Relaxed point defects in Sr9Sb2Te6 (P-4m2)

Each is one defect in a periodic cell, named by the atoms that it adds and removes. Nearby atoms may have rearranged, and its site needn't be the most stable one. Unless it was free, the lattice is the bulk crystal's, which may come from another functional.

One Te vacancy (Sb10Sr45Te29), relaxed in r2SCAN+rVV10:
84
Lattice="9.4134 4.7067 0 -4.7067 9.4134 0 0 -4.7067 28.9874" pbc="T T T"
Sb 4.709 2.343 2.368
Sb -0.002 2.364 2.368
Sb 0 7.06 2.423
Sb 4.701 7.059 2.384
Sb 4.713 11.767 2.384
Sr 7.061 4.707 3.044
Sr -2.35 4.703 3.054
Sr 2.35 4.699 3.053
Sr -2.351 9.421 3.053
Sr 2.351 9.416 3.051
Sr -0.001 2.355 6.049
Sr 4.708 2.352 6.042
Sr 0 7.06 6.04
Sr 4.705 7.059 6.042
Sr 4.709 11.767 6.042
Te -2.355 4.704 6.249
Te 2.355 4.704 6.248
Te 7.061 4.707 6.242
Te -2.355 9.417 6.249
Te 2.355 9.415 6.246
Sr 2.353 0.002 9.539
Te -0.001 2.353 9.472
Te 4.708 2.354 9.458
Sr -2.353 4.705 9.54
Sr 2.352 4.706 9.539
Sr 7.062 4.707 9.537
Te -0.001 7.06 9.459
Te 4.706 7.058 9.458
Sr 2.354 9.413 9.534
Te 4.708 11.767 9.458
Sr 0 2.353 12.844
Sr 4.707 2.355 12.814
Sr -0.002 7.06 12.815
Sr 4.706 7.058 12.814
Sr 4.708 11.766 12.815
Te 2.353 0.002 12.862
Te -2.353 4.704 12.862
Te 2.351 4.706 12.861
Te 7.062 4.707 12.86
Te 2.353 9.413 12.852
Te 0.004 -2.356 16.155
Sr 2.35 0.007 16.203
Te 0 2.353 16.223
Te 4.708 2.358 16.154
Sr -2.35 4.7 16.203
Sr 2.346 4.703 16.202
Sr 7.067 4.71 16.202
Te -0.005 7.062 16.155
Te 4.704 7.055 16.154
Sr 2.353 9.413 16.189
Sr 0.004 -2.357 19.466
Sr 4.71 2.357 19.462
Sr -0.004 7.064 19.466
Sr 4.703 7.056 19.462
Te 2.353 9.413 19.538
Te 2.347 0.01 19.562
Sr 0 2.353 19.601
Te -2.347 4.696 19.562
Te 2.343 4.7 19.561
Te 7.07 4.713 19.561
Te 0.015 -2.359 22.738
Te 4.714 2.369 22.732
Te 4.699 7.044 22.732
Te -0.015 7.066 22.738
Sr 7.06 0 22.945
Sr 2.333 0.031 22.953
Sr -2.333 4.676 22.953
Sr 2.322 4.683 22.952
Sr 7.091 4.73 22.952
Sr 0 2.353 25.707
Sr 0.002 -2.35 25.919
Sr 4.714 2.355 25.909
Sr -0.002 7.057 25.919
Sr 4.7 7.059 25.909
Sb 2.346 0.015 26.548
Sb -2.346 4.692 26.548
Sb 7.06 0 26.583
Sb 2.347 4.691 26.552
Sb 7.067 4.723 26.551
Sr 0 0.065 28.949
Sr 0 4.642 28.949
Sr 4.697 -0.005 28.972
Sr -4.696 4.711 28.972
Sr 4.708 4.707 28.97
